Relaxed structures: amorphous Hf74Ti15Sc11 oxide

A learned potential made each cell by melting and quenching, and DFT then relaxed it at 0 K.

A cell of the glass, with its volume free (Hf25O66Sc4Ti5), relaxed in r2SCAN+rVV10:
100
Lattice="10.6414 0 0 0 10.6414 0 0 0 10.6414" pbc="T T T"
O 2.27 5.204 0.003
Sc 5.867 3.229 0.13
Ti 0.447 1.139 0.31
O 1.895 2.287 0.465
Hf 9.619 6.962 0.503
O 4.97 5.075 0.564
Hf 2.326 9.389 0.797
O 10.054 2.841 0.947
Hf 0.941 4.295 1.13
O 5.479 7.612 1.138
O 9.299 0.531 1.249
O 8.547 8.711 1.215
O 6.568 10.212 1.265
O 3.647 0.068 1.405
Hf 3.708 6.478 1.396
O 5.009 2.103 1.479
O 7.778 6.375 1.489
O 0.367 8.171 1.511
O 1.068 0.155 1.822
O 10.218 5.596 1.939
O 7.447 3.561 2.019
Hf 3.025 1.842 2.215
O 2.12 5.597 2.429
Hf 8.821 2.148 2.527
O 2.854 8.307 2.519
Hf 6.804 8.4 2.469
Hf 9.925 9.669 2.494
O 1.381 3.152 2.79
Hf 8.271 5.352 3.234
O 3.955 3.416 3.333
Sc 0.848 7.052 3.283
Sc 5.926 2.853 3.354
O 4.466 6.476 3.394
O 7.408 1.333 3.618
O 10.263 0.991 3.819
O 9.429 3.635 3.824
O 8.249 9.376 3.829
O 2.507 0.912 3.888
O 7.141 6.93 3.95
O 5.559 9.242 3.944
O 9.64 6.75 4.013
O 0.381 8.935 4.045
Hf 3.191 5.074 4.146
O 5.05 1.292 4.434
Hf 3.755 8.193 4.419
O 6.995 4.201 4.506
Hf 0.491 2.851 4.592
O 2.236 6.918 4.756
Hf 6.681 0.036 5.015
Hf 0.912 10.494 5.079
O 1.65 4.321 5.307
Hf 8.437 7.665 5.396
Ti 3.597 1.11 5.489
O 2.826 9.808 5.546
O 1.613 1.686 5.89
O 4.135 5.131 5.879
O 8.951 5.526 6.102
Hf 8.108 3.642 6.186
O 9.946 2.577 6.288
O 7.033 1.746 6.387
O 7.473 9.419 6.378
O 4.399 7.942 6.471
O 3.903 2.656 6.605
O 10.373 10.416 6.672
O 4.801 0.278 6.777
O 7.071 6.984 6.783
Hf 2.577 4.26 7.111
Hf 5.268 6.223 7.143
O 9.52 7.874 7.24
O 6.228 4.047 7.289
Ti 5.555 2.319 7.432
Ti 0.572 1.662 7.603
O 0.975 5.477 7.723
Hf 3.446 9.558 7.691
O 1.805 0.16 7.89
O 1.955 8.215 7.927
Hf 9.675 5.904 8.039
O 8.862 4.002 8.065
O 1.644 2.913 8.228
Hf 7.453 8.524 8.236
O 3.617 5.563 8.297
Hf 0.186 9.274 8.33
O 5.753 7.259 8.905
Hf 2.036 6.541 9.149
O 10.163 1.639 9.238
O 5.187 2.054 9.22
O 8.967 9.568 9.266
O 6.516 9.966 9.359
O 8.251 6.91 9.47
O 0.145 7.369 9.482
O 3.688 9.861 9.642
Hf 8.9 3.272 9.888
O 7.251 4.449 10.058
O 10.077 4.999 10.124
O 0.853 10.11 10.126
O 7.562 1.738 10.445
Hf 6.48 6.274 10.513
Sc 5.052 0.314 10.601
O 2.915 7.64 10.604
Ti 7.875 10.477 10.616

A cell of the glass, with its volume free (Hf25O66Sc4Ti5), relaxed in r2SCAN+rVV10:
100
Lattice="10.6041 0 0 0 10.6041 0 0 0 10.6041" pbc="T T T"
O 3.414 2.021 0.163
O 10.178 3.446 0.256
Hf 0.144 0.108 0.424
O 3.054 4.556 0.392
Sc 8.231 2.329 0.518
O 2.198 9.731 0.519
Ti 6.123 10.453 0.614
O 0.112 7.008 0.798
Hf 2.319 7.614 0.779
Hf 4.888 5.703 0.952
Ti 9.507 4.941 1.126
O 7.987 3.981 1.635
O 1.402 1.283 1.662
Ti 3.119 3.076 1.662
O 9.439 1.176 1.807
O 4.078 7.31 1.91
O 10.364 9.427 1.904
O 4.71 10.489 1.931
O 4.757 3.867 2.015
O 7.204 10.075 2.059
O 1.814 6.39 2.425
Hf 2.753 0.016 2.523
O 6.2 5.766 2.553
O 1.651 3.572 2.777
O 10.112 5.412 2.774
Hf 0.072 7.627 2.883
O 2.058 8.721 2.887
O 3.715 1.846 3.111
Sc 0.248 2.111 3.089
O 8.637 7.906 3.068
Hf 8.916 10.177 3.177
O 6.778 1.776 3.3
Hf 6.377 3.694 3.286
Hf 5.804 10.574 3.692
O 5.703 8.331 3.849
Hf 1.454 5.18 3.947
Hf 7.138 6.872 3.869
Hf 3.694 7.819 3.871
O 1.624 1.064 4.232
O 3.803 9.968 4.273
O 7.709 4.743 4.388
O 9.628 1.158 4.483
O 3.334 5.879 4.475
O 10.354 9.276 4.503
O 7.524 10.087 4.699
O 5.012 3.591 4.818
O 0.594 6.908 4.789
Hf 3.527 1.997 5.107
O 0.004 4.338 5.317
O 5.269 0.905 5.557
O 5.902 6.37 5.593
O 8.384 6.895 5.627
O 2.531 3.74 5.675
Hf 0.658 0.271 5.886
Sc 8.113 0.952 5.92
O 3.566 8.018 5.967
Hf 8.691 4.484 6.129
Hf 4.406 5.069 6.07
Hf 10.01 8.043 6.128
Sc 4.285 9.871 6.419
O 2.692 0.669 6.516
O 7.607 2.869 6.535
O 9.316 10.023 6.746
O 1.077 9.068 6.829
O 10.512 1.699 7.037
Hf 1.175 4.621 7.027
Ti 6.932 7.128 6.978
O 2.909 5.704 7.406
O 0.376 6.604 7.436
O 6.11 8.751 7.421
O 4.907 3.727 7.543
O 7.758 5.448 7.621
Hf 2.325 7.676 7.578
O 7.212 0.663 7.783
O 10.008 4.161 7.85
O 8.669 7.89 8.014
O 5.723 6.384 8.209
Hf 6.392 2.385 8.271
O 3.508 9.207 8.254
O 1.8 3.425 8.548
O 4.445 1.579 8.621
Hf 8.424 9.889 8.639
Hf 10.533 2.492 8.869
O 7.767 3.426 9.327
Hf 3.693 3.501 9.305
O 1.238 0.941 9.443
Ti 7.072 5.288 9.377
Hf 10.153 7.232 9.44
Hf 5.397 8.109 9.355
Hf 3.147 0.268 9.458
O 1.549 7.555 9.455
O 9.265 1.03 9.724
O 10.002 9.2 9.786
O 5.495 4.319 9.977
O 7.061 9.256 10.009
O 3.86 7.014 10.119
O 8.809 5.816 10.154
O 4.675 9.789 10.257
O 6.526 1.439 10.476
O 6.41 6.673 10.553

A cell of the glass, with its volume free (Hf25O66Sc4Ti5), relaxed in r2SCAN+rVV10:
100
Lattice="10.6658 0 0 0 10.6658 0 0 0 10.6658" pbc="T T T"
O 5.012 5.436 0.067
O 7.869 1.325 0.2
O 7.855 6.587 0.285
Ti 6.036 6.876 0.422
Sc 10.377 7.916 0.355
Hf 2.626 8.902 0.448
Hf 4.693 0.851 0.468
O 0.195 1.111 0.514
O 9.186 9.557 0.678
O 1.681 7.156 0.845
O 2.815 4.387 0.927
O 7.116 3.738 1.013
O 0.157 4.298 0.961
O 6.258 10.14 1.134
Sc 4.996 3.813 1.432
Hf 8.82 4.97 1.417
Hf 1.45 2.6 1.472
O 3.074 1.5 1.766
O 1.278 9.582 1.921
O 3.861 9.662 1.859
O 5.522 1.937 2.036
Hf 1.441 5.6 2.036
Ti 10.376 10.618 1.96
O 10.085 6.548 2.118
O 5.659 7.388 2.079
Hf 7.537 1.926 2.191
O 8.994 3.424 2.727
O 9.016 0.737 2.943
O 0.814 1.202 2.918
Hf 5.573 9.362 2.967
O 1.685 3.818 3.122
O 4.799 4.939 3.091
O 7.754 5.773 3.149
Hf 2.494 0.09 3.281
O 9.837 9.055 3.358
O 6.773 0.248 3.535
O 2.209 6.264 3.779
Hf 9.082 7.311 3.87
O 7.284 8.338 3.863
Hf 5.801 6.342 4.028
O 4.437 0.107 4.053
O 6.952 2.697 4.135
Sc 3.19 4.406 4.339
O 4.64 8.028 4.312
Hf 8.316 4.091 4.529
Hf 8.432 10.146 4.487
Ti 5.638 1.398 4.727
O 1.935 9.185 4.714
O 4.313 2.779 4.81
O 9.857 5.629 4.754
O 2.174 1.028 5.131
Hf 2.908 7.493 5.268
O 6.859 5.163 5.468
O 4.348 5.823 5.547
O 9.985 0.183 5.688
O 7.423 0.668 5.884
O 9.541 3.167 5.859
O 8.852 8.436 5.852
O 1.976 3.736 5.998
Hf 0.321 4.868 6.189
Hf 1.223 10.35 6.292
O 4.974 1.128 6.482
Hf 3.224 2.206 6.513
O 1.497 6.454 6.481
Hf 9.058 1.58 7.1
O 3.165 8.292 7.138
Hf 5.643 4.962 7.152
O 5.831 9.365 7.167
O 0.451 8.607 7.306
Ti 9.359 9.163 7.48
Ti 6.277 0.365 7.572
O 6.631 6.781 7.644
O 2.304 0.803 7.663
O 9.746 5.206 7.674
O 7.219 2.246 7.804
O 4.244 3.488 7.76
O 10.539 0.256 7.987
Hf 4.95 7.905 8.195
O 8.14 10.571 8.244
O 4.3 5.934 8.266
Hf 1.654 7.293 8.43
O 6.897 4.623 8.723
O 9.627 2.602 8.776
O 1.831 5.24 8.847
Hf 8.347 6.176 8.807
O 8.649 8.263 8.906
O 5.81 0.368 9.384
Hf 1.233 0.709 9.454
Sc 0.182 4.251 9.499
Hf 3.546 4.379 9.535
Hf 7.74 2.963 9.608
O 10.492 6.626 9.563
O 3.362 7.841 9.592
O 1.704 2.728 9.836
O 6.032 8.307 9.933
O 0.993 9.144 9.854
O 8.928 4.573 10.091
O 3.025 0.064 10.204
Hf 7.539 9.944 10.218
O 4.632 2.745 10.36

A cell of the glass, with its volume free (Hf25O66Sc4Ti5), relaxed in r2SCAN+rVV10:
100
Lattice="10.7365 0 0 0 10.7365 0 0 0 10.7365" pbc="T T T"
Hf 9.639 0.395 0.275
Hf 7.985 8.174 0.258
O 7.975 1.565 0.516
Ti 0.562 8.291 0.456
O 5.145 3.538 0.565
O 6.278 9.242 0.653
O 3.92 5.93 1.038
O 0.425 3.313 1.111
O 2.802 1.291 1.29
O 3.821 9.618 1.387
O 5.536 0.805 1.54
Sc 1.923 4.85 1.463
O 7.591 6.665 1.463
O 9.319 9.272 1.467
Hf 3.299 7.645 1.603
O 1.396 6.78 1.901
Hf 4.249 2.481 1.988
O 1.132 9.401 2.052
O 9.819 1.026 2.296
O 8.13 3.504 2.331
Ti 5.605 9.774 2.428
Sc 7.492 1.44 2.518
O 3.147 3.953 2.718
Hf 10.066 3.082 2.828
O 5.316 7.956 2.78
Hf 2.557 10.681 2.773
Hf 6.851 6.737 3.24
O 0.731 4.633 3.312
Hf 10.205 9.664 3.278
O 7.06 10.357 3.349
O 5.783 2.449 3.488
O 2.924 7.912 3.577
O 3.029 1.681 3.853
O 10.387 7.766 3.898
O 4.288 10.255 3.933
Hf 1.339 6.611 4.111
O 5.645 5.348 4.176
O 7.893 8.107 4.213
Hf 7.141 3.802 4.291
O 8.239 5.509 4.334
O 8.556 2.332 4.392
O 1.207 10.251 4.39
O 0.391 2.355 4.469
Hf 2.157 3.499 4.517
O 9.337 10.628 4.834
O 2.828 5.439 4.974
Sc 4.723 1.415 5.091
Hf 3.723 8.678 5.325
Hf 7.534 9.772 5.449
O 0.112 5.793 5.545
Hf 9.163 6.934 5.514
O 3.941 3.274 5.588
O 6.497 0.765 5.739
O 1.782 7.88 5.757
Hf 9.888 1.662 5.888
Hf 4.661 5.182 6.016
O 5.643 8.94 5.954
O 6.508 3.658 6.159
Ti 0.967 9.523 6.167
O 10.083 8.592 6.369
O 1.631 3.454 6.632
O 4.066 7.152 6.713
O 7.813 8.097 6.748
O 2.847 9.809 6.719
O 9.423 3.358 6.839
O 0.495 0.557 6.994
O 6.326 5.936 7.039
O 4.472 1.423 7.145
O 8.242 10.539 7.285
Hf 0.258 4.883 7.357
O 9.12 5.891 7.402
Ti 3.28 2.83 7.492
Hf 7.652 4.434 7.664
Hf 5.928 7.801 7.75
Hf 6.424 0.818 7.785
O 4.144 4.335 7.974
O 1.594 6.178 8.102
Hf 9.137 8.733 8.238
O 0.84 9.007 8.186
Hf 2.606 7.787 8.332
O 7.481 2.428 8.439
O 5.799 9.783 8.625
Hf 1.434 0.162 8.865
O 2.335 2.049 8.879
O 7.504 7.678 9.129
O 10.676 4.162 9.224
O 4.473 7.14 9.187
O 3.157 9.988 9.378
O 6.679 4.656 9.455
O 5.461 1.414 9.624
O 0.015 1.477 9.745
O 8.612 9.971 9.782
Sc 4.453 5.157 9.997
Ti 1.024 3.101 10.068
O 9.919 7.691 10.138
Hf 6.736 2.817 10.302
Hf 4.836 10.395 10.339
O 2.512 4.219 10.379
O 2.149 7.8 10.462
O 0.584 10 10.498

A cell of the glass, with its volume free (Hf25O66Sc4Ti5), relaxed in r2SCAN+rVV10:
100
Lattice="10.633 0 0 0 10.633 0 0 0 10.633" pbc="T T T"
O 2.327 7.195 0.019
Hf 6.713 9.413 0.123
Sc 7.953 6.403 0.154
Hf 0.549 8.303 0.166
O 1.919 9.89 0.172
O 10.304 1.422 0.396
O 0.79 4.098 0.378
O 7.941 0.337 0.534
O 2.954 1.636 0.658
O 8.553 4.434 0.677
O 10.022 6.72 0.677
Hf 4.306 7.426 0.771
O 4.793 3.512 0.869
O 6.001 5.837 0.871
Hf 8.382 2.341 1.264
O 7.946 8.137 1.256
Hf 2.598 3.832 1.378
Hf 1.207 0.637 1.538
Hf 4.793 1.563 1.821
Hf 10.275 5.109 1.83
O 3.748 5.588 1.838
O 0.109 9.54 1.794
O 5.701 8.666 1.862
O 6.654 2.76 2.275
O 9.772 3.247 2.402
O 3.28 8.145 2.36
O 1.495 2.443 2.485
O 1.505 5.096 2.6
Hf 5.436 4.607 2.739
O 3.269 0.412 2.9
O 8.757 1.143 3.009
O 5.864 0.462 3.124
O 3.925 3.049 3.057
Hf 7.252 7.689 3.111
O 7.068 5.697 3.404
Hf 2.6 6.618 3.446
O 0.765 7.561 3.419
Sc 4.539 9.389 3.559
Sc 10.408 9.392 3.728
O 0.622 0.66 3.772
O 9.58 5.388 3.839
Ti 10.315 2.341 3.85
O 8.888 8.132 4.102
Hf 7.218 1.565 4.204
Hf 2.587 1.874 4.229
O 4.315 5.647 4.268
O 5.817 7.973 4.413
O 6.262 3.526 4.677
O 1.1 3.215 4.774
O 8.848 2.882 4.884
O 3.3 8.215 4.936
Hf 10.429 6.8 5.042
Hf 8.01 4.737 5.119
O 1.596 5.836 5.303
O 7.723 0.067 5.356
O 4.855 10.291 5.47
O 3.554 3.027 5.713
O 2.24 0.566 5.841
O 0.328 8.668 5.785
Hf 4.653 6.884 5.902
Ti 2.126 4.284 6.216
O 6.325 5.675 6.327
O 8.932 6.151 6.296
Hf 5.352 3.687 6.529
Hf 3.327 9.597 6.578
Hf 6.486 10.184 6.742
O 5.994 1.745 6.833
O 7.718 3.708 7.049
O 3.77 5.157 6.964
O 5.859 8.217 7.001
O 1.239 2.844 7.099
O 8.526 8.703 7.243
Ti 1.292 1.038 7.383
O 3.311 7.708 7.388
O 10.179 0.477 7.617
Hf 7.464 7.104 7.607
Hf 10.461 9.014 7.694
O 1.34 5.067 7.913
O 4.471 0.034 8.038
O 1.877 9.942 8.048
O 7.253 0.025 8.663
O 5.543 3.679 8.677
Ti 8.304 3.823 8.708
Hf 2.555 6.48 8.732
O 0.718 7.56 8.747
O 9.892 2.933 8.82
Sc 5.966 1.593 8.861
O 8.107 5.629 8.904
O 2.105 1.628 8.982
Hf 1.196 3.462 9.14
Hf 9.141 0.74 9.475
O 4.516 6.379 9.503
O 7.121 7.869 9.506
O 9.898 9.506 9.687
Hf 3.398 0.074 9.794
O 7.651 2.399 9.796
O 3.016 4.367 9.884
Ti 4.897 4.689 10.063
O 4.582 9.038 10.237
O 5.279 0.752 10.629

A cell of the glass, with its volume free (Hf26O67Sc2Ti6), relaxed in r2SCAN+rVV10:
101
Lattice="10.5353 0 0 0 10.5353 0 0 0 10.5353" pbc="T T T"
Hf 2.225 1.303 0.354
Hf 5.943 5.718 0.409
O 7.624 2.19 0.485
Hf 2.498 6.664 0.584
O 0.712 2.594 0.715
O 5.46 3.728 0.754
O 6.425 9.91 0.847
O 3.868 0.265 1.034
O 9.005 10.209 1.306
O 9.28 3.827 1.598
O 1.181 5.384 1.737
O 4.178 5.781 1.693
O 9.218 6.721 1.702
O 6.472 7.083 1.74
Hf 8.012 8.465 1.657
O 1.255 0.09 1.757
O 4.396 8.585 1.885
O 1.644 7.764 2.111
O 2.855 2.797 2.233
Hf 7.615 2.936 2.42
Hf 5.43 0.035 2.497
Hf 0.647 3.636 2.516
O 5.816 1.957 2.557
Hf 4.554 3.889 2.644
Hf 2.621 9.386 2.649
O 6.591 4.659 2.901
Hf 10.155 10.517 3.028
Sc 0.142 6.873 3.113
O 8.71 1.465 3.224
O 9.419 8.598 3.216
Hf 5.056 7.13 3.327
O 6.715 9.233 3.374
O 3.702 0.426 3.644
O 0.762 1.829 3.755
Ti 2.716 1.905 4.084
O 9.823 4.079 4.099
O 4.106 5.461 4.153
O 3.647 8.282 4.205
O 1.292 9.54 4.224
O 1.893 4.02 4.358
O 4.386 2.909 4.495
O 7.332 3.015 4.587
O 6.656 6.79 4.576
Hf 7.769 5.047 4.743
O 9.199 6.581 4.657
Hf 7.98 8.417 4.902
O 8.992 10.269 4.918
O 1.348 6.748 5.005
Ti 8.173 1.318 5.09
Ti 2.764 5.441 5.478
Hf 0.437 3.109 5.653
O 6.472 1.064 5.788
O 2.232 1.916 5.822
Hf 2.379 8.684 5.824
Ti 5.581 2.795 5.868
O 9.43 1.883 6.263
O 6.334 4.48 6.319
O 6.717 8.981 6.378
O 8.917 4.826 6.451
Hf 10.28 6.505 6.466
O 3.583 6.958 6.496
O 9.219 8.239 6.5
O 3.808 9.998 6.451
O 1.007 4.805 6.708
O 3.433 4.5 7.03
O 1.26 10.145 7.011
O 4.635 1.942 7.142
O 1.273 7.67 7.443
Hf 5.654 10.464 7.392
Hf 2.728 0.967 7.676
O 0.81 2.347 7.743
O 6.494 6.725 7.845
Hf 10.092 0.534 7.856
Hf 7.591 5.021 7.988
Hf 4.506 6.032 8.039
O 8.095 10.505 7.965
Hf 7.926 8.347 8.111
O 9.094 6.499 8.281
Hf 1.831 4.055 8.498
O 7.9 3.122 8.665
O 9.977 9.191 8.848
O 4.014 10.408 8.837
O 5.64 4.527 8.926
O 6.208 9.18 8.922
Ti 1.176 8.751 8.973
O 6.096 1.225 9.197
O 1.489 0.213 9.346
O 2.869 2.493 9.304
O 2.861 5.531 9.406
O 0.034 4.587 9.468
O 9.599 1.23 9.64
Ti 6.321 2.862 9.722
O 4.823 7.051 9.908
Sc 7.846 0.25 10.087
O 0.745 7.225 10.085
Hf 9.446 3.081 10.246
O 7.811 5.119 10.219
O 8.192 7.968 10.206
O 2.742 8.503 10.211
Hf 9.54 6.329 10.326
Hf 4.696 9.198 10.282
